Relaxed structures: Fm-3m Na2O(110) on Cmc21 SrBi2Ta2O9(100)

3 cells of Na2O(110) on 2 of SrBi2Ta2O9(100), with [001] along [010]; the film is strained by +1.3% and −4.7% in the plane and +1.8% along its normal. The learned potential PET-MAD placed the film on the substrate, for up to three pairs of terminations. DFT then relaxed up to 6 Å on each side of the interface, with the rest of the substrate held and the rest of the film rigid, and the same atoms of each slab alone.

The interface (16 Bi, 60 Na, 102 O, 8 Sr and 16 Ta atoms), relaxed in r2SCAN+rVV10:
202
Lattice="0 5.5331 0 -11.036 0 0 0 0 57.6" pbc="T T F"
O -9.643 0.342 6.655
O -4.125 0.342 6.655
O -6.881 5.213 6.655
O -1.363 5.213 6.655
Bi -5.739 0.95 7.765
Bi -0.221 0.95 7.765
Bi -8.499 4.596 7.753
Bi -2.981 4.596 7.753
O -8.164 0.779 9.066
O -2.646 0.779 9.066
O -10.921 4.758 9.066
O -5.403 4.758 9.066
O -6.742 2.709 10.805
O -1.224 2.709 10.805
O -9.503 2.82 10.811
O -3.985 2.82 10.811
Ta -8.202 1.353 10.867
Ta -2.684 1.353 10.867
Ta -10.962 4.178 10.866
Ta -5.444 4.178 10.866
O -9.591 0.042 11.325
O -4.073 0.042 11.325
O -6.831 5.49 11.326
O -1.313 5.49 11.326
Sr -11.002 1.392 12.943
Sr -5.484 1.392 12.943
O -8.145 1.611 12.943
O -2.627 1.611 12.943
O -10.904 3.922 12.943
O -5.386 3.922 12.943
Sr -8.243 4.141 12.943
Sr -2.725 4.141 12.943
O -9.626 0.084 14.656
O -4.108 0.084 14.656
O -6.867 5.449 14.656
O -1.349 5.449 14.656
Ta -8.203 1.373 15.044
Ta -2.686 1.373 15.044
O -6.672 2.648 15.044
O -1.154 2.648 15.044
O -9.431 2.885 15.044
O -3.913 2.885 15.044
Ta -10.963 4.16 15.044
Ta -5.444 4.16 15.044
O -8.125 1.032 16.893
O -2.607 1.032 16.893
O -10.884 4.501 16.893
O -5.366 4.501 16.893
Bi -5.731 1.216 17.887
Bi -0.213 1.216 17.887
Bi -8.49 4.317 17.887
Bi -2.972 4.317 17.887
O -6.981 2.712 19.099
O -1.463 2.712 19.099
O -9.74 2.821 19.099
O -4.222 2.821 19.099
O -9.74 0.055 19.164
O -4.222 0.055 19.164
O -6.981 5.478 19.164
O -1.463 5.478 19.164
Bi -8.49 1.55 20.376
Bi -2.972 1.55 20.376
Bi -5.731 3.983 20.376
Bi -0.213 3.983 20.376
O -10.884 1.734 21.37
O -5.366 1.734 21.37
O -8.125 3.799 21.37
O -2.607 3.799 21.37
O -9.431 0.118 23.219
O -3.913 0.118 23.219
Ta -10.963 1.393 23.218
Ta -5.444 1.393 23.218
Ta -8.203 4.14 23.218
Ta -2.686 4.14 23.218
O -6.672 5.415 23.219
O -1.154 5.415 23.219
O -6.867 2.682 23.607
O -1.349 2.682 23.607
O -9.626 2.851 23.607
O -4.108 2.851 23.607
O -10.904 1.156 25.32
O -5.386 1.156 25.32
Sr -8.243 1.375 25.32
Sr -2.725 1.375 25.32
Sr -11.002 4.158 25.32
Sr -5.484 4.158 25.32
O -8.145 4.378 25.32
O -2.627 4.378 25.32
O -1.337 2.711 26.949
O -6.836 2.715 26.971
O -4.089 2.825 27.026
O -9.607 2.822 27.1
O -3.962 0.073 27.44
Ta -5.455 1.387 27.351
Ta -2.638 4.145 27.355
O -6.706 5.466 27.381
O -1.214 5.46 27.354
O -9.479 0.072 27.5
Ta -10.949 1.402 27.468
Ta -8.196 4.128 27.486
O -2.576 3.72 29.232
O -0.234 1.742 29.251
O -5.491 1.814 29.251
O -7.905 3.779 29.274
Bi -5.473 3.736 30.133
Bi -2.563 1.818 30.16
Bi -7.901 1.472 30.842
Bi -10.935 3.861 30.855
O -4.018 2.834 31.408
O -9.505 2.55 31.629
O -1.301 2.516 31.673
O -6.699 3.006 31.693
O -7.57 0.487 32.712
O -0.009 4.92 32.699
Na -5.259 1.498 32.775
Na -2.554 3.915 32.812
Na -8.54 4.002 32.904
Na -1.869 1.097 33.309
Na -9.798 1.198 33.266
Na -5.569 4.218 33.295
O -3.81 0.01 33.539
Na -0.128 3.883 34.678
Na -7.369 1.401 34.855
O -9.297 2.64 35.204
Na -3.849 1.388 35.273
O -1.928 2.641 35.275
O -5.646 2.834 35.251
Na -3.717 4.157 35.323
Na -7.513 4.003 35.533
Na -0.12 1.407 35.63
Na -9.175 1.344 37.24
Na -5.674 1.355 37.199
Na -9.443 4.077 37.217
Na -1.865 4.101 37.185
O -7.467 5.447 37.236
O -0.099 0.002 37.315
Na -2.03 1.359 37.309
Na -5.571 4.098 37.278
O -3.79 5.496 37.294
Na -7.466 1.328 39.23
Na -3.787 1.328 39.23
Na -0.108 1.328 39.23
O -9.305 2.728 39.231
O -5.626 2.728 39.231
O -1.948 2.728 39.231
Na -7.465 4.128 39.23
Na -3.787 4.128 39.23
Na -0.108 4.128 39.23
Na -9.305 1.362 41.195
Na -5.626 1.362 41.195
Na -1.947 1.362 41.195
Na -9.305 4.094 41.195
Na -5.626 4.094 41.195
Na -1.948 4.094 41.195
O -7.466 5.494 41.196
O -3.787 5.494 41.196
O -0.108 5.494 41.196
Na -7.466 1.328 43.16
Na -3.787 1.328 43.16
Na -0.108 1.328 43.16
O -9.305 2.728 43.161
O -5.626 2.728 43.161
O -1.948 2.728 43.161
Na -7.465 4.128 43.16
Na -3.787 4.128 43.16
Na -0.108 4.128 43.16
Na -9.305 1.362 45.125
Na -5.626 1.362 45.125
Na -1.947 1.362 45.125
Na -9.305 4.094 45.125
Na -5.626 4.094 45.125
Na -1.948 4.094 45.125
O -7.466 5.494 45.126
O -3.787 5.494 45.126
O -0.108 5.494 45.126
Na -7.466 1.329 47.079
Na -3.787 1.329 47.079
Na -0.108 1.329 47.079
O -9.304 2.728 47.06
O -5.625 2.728 47.06
O -1.947 2.728 47.06
Na -7.465 4.126 47.079
Na -3.787 4.126 47.079
Na -0.108 4.126 47.079
Na -9.305 1.358 49.022
Na -5.626 1.358 49.022
Na -1.947 1.358 49.022
Na -9.305 4.096 49.023
Na -5.626 4.096 49.023
Na -1.947 4.096 49.023
O -7.465 5.494 49.108
O -3.787 5.494 49.108
O -0.108 5.494 49.108
O -9.303 2.727 50.855
O -5.625 2.727 50.855
O -1.946 2.727 50.855
Na -7.463 1.437 51.037
Na -3.785 1.437 51.037
Na -0.106 1.437 51.037
Na -7.463 4.015 51.034
Na -3.784 4.015 51.034
Na -0.106 4.015 51.034

The strained slab of Fm-3m Na2O(110) alone (60 Na and 30 O atoms), relaxed in r2SCAN+rVV10:
90
Lattice="0 5.5331 0 -11.036 0 0 0 0 30.72" pbc="T T F"
Na -9.29 1.242 6.502
Na -5.611 1.242 6.502
Na -1.932 1.242 6.502
Na -9.29 4.198 6.502
Na -5.611 4.198 6.502
Na -1.932 4.198 6.502
O -7.451 5.487 6.681
O -3.772 5.487 6.681
O -0.094 5.487 6.681
O -9.291 2.721 8.427
O -5.612 2.721 8.427
O -1.934 2.721 8.427
Na -7.451 1.321 8.513
Na -3.772 1.321 8.513
Na -0.094 1.321 8.513
Na -7.451 4.121 8.514
Na -3.773 4.121 8.514
Na -0.094 4.121 8.514
Na -9.291 1.353 10.458
Na -5.612 1.353 10.458
Na -1.934 1.353 10.458
Na -9.292 4.089 10.457
Na -5.613 4.089 10.457
Na -1.934 4.089 10.457
O -7.451 5.488 10.476
O -3.772 5.488 10.476
O -0.094 5.488 10.476
Na -7.452 1.321 12.411
Na -3.773 1.321 12.411
Na -0.095 1.321 12.411
O -9.291 2.721 12.412
O -5.613 2.721 12.412
O -1.934 2.721 12.412
Na -7.452 4.122 12.411
Na -3.773 4.122 12.411
Na -0.095 4.122 12.411
Na -9.291 1.355 14.376
Na -5.613 1.355 14.376
Na -1.934 1.355 14.376
Na -9.291 4.088 14.377
Na -5.613 4.088 14.377
Na -1.934 4.088 14.377
O -7.452 5.488 14.377
O -3.773 5.488 14.377
O -0.095 5.488 14.377
Na -7.452 1.321 16.341
Na -3.773 1.321 16.341
Na -0.095 1.321 16.341
O -9.291 2.721 16.342
O -5.613 2.721 16.342
O -1.934 2.721 16.342
Na -7.452 4.122 16.341
Na -3.773 4.122 16.341
Na -0.095 4.122 16.341
Na -9.291 1.355 18.306
Na -5.613 1.355 18.306
Na -1.934 1.355 18.306
Na -9.291 4.088 18.307
Na -5.613 4.088 18.307
Na -1.934 4.088 18.307
O -7.452 5.488 18.307
O -3.773 5.488 18.307
O -0.095 5.488 18.307
O -9.29 2.721 20.242
O -5.612 2.721 20.242
O -1.933 2.721 20.242
Na -7.452 1.323 20.261
Na -3.773 1.323 20.261
Na -0.095 1.323 20.261
Na -7.452 4.12 20.26
Na -3.773 4.12 20.26
Na -0.094 4.12 20.26
Na -9.291 1.351 22.203
Na -5.612 1.351 22.203
Na -1.933 1.351 22.203
Na -9.291 4.09 22.205
Na -5.612 4.09 22.205
Na -1.934 4.09 22.205
O -7.452 5.487 22.29
O -3.773 5.487 22.29
O -0.094 5.487 22.29
O -9.29 2.72 24.036
O -5.611 2.72 24.036
O -1.933 2.72 24.036
Na -7.45 1.431 24.218
Na -3.771 1.431 24.218
Na -0.092 1.431 24.218
Na -7.449 4.008 24.215
Na -3.771 4.008 24.215
Na -0.092 4.008 24.215
